Relaxed point defects in Nb2Co3Rh3 (Im-3m)

Each is one defect in a periodic cell, named by the atoms that it adds and removes. Nearby atoms may have rearranged, and its site needn't be the most stable one. Unless it was free, the lattice is the bulk crystal's, which may come from another functional.

One interstitial H atom (Co12HNb8Rh12, net moment 11.4 μB), relaxed in r2SCAN with the lattice free:
33
Lattice="-7.5492 0 0 -7.5492 -7.5492 0 -7.5492 0 7.5492" pbc="T T T"
Co -13.264 -7.529 0.013
Co -9.381 -7.529 0.013
Co -7.548 -5.696 0.013
Rh -11.323 -5.642 0.013
Rh -9.435 -3.754 0.013
Rh -5.661 -3.754 0.013
Rh -3.773 -1.867 0.013
Co -7.548 -1.813 0.013
Co -15.097 -7.529 1.846
Rh -11.323 -7.529 1.9
Nb -13.213 -5.645 1.897
Nb -9.432 -5.645 1.897
Co -11.323 -3.754 1.936
Rh -7.548 -3.754 1.9
Nb -9.432 -1.864 1.897
Nb -5.664 -1.864 1.897
Rh -16.984 -7.529 3.788
Rh -13.21 -7.529 3.788
Rh -15.097 -5.642 3.788
Co -11.323 -5.606 3.788
Co -13.174 -3.754 3.788
H -11.323 -3.754 3.788
Co -9.471 -3.754 3.788
Co -11.323 -1.903 3.788
Rh -7.548 -1.867 3.788
Co -11.323 -3.754 5.639
Rh -18.872 -7.529 5.675
Co -15.097 -7.529 5.729
Nb -16.981 -5.645 5.678
Nb -13.213 -5.645 5.678
Rh -15.097 -3.754 5.675
Nb -13.213 -1.864 5.678
Nb -9.432 -1.864 5.678
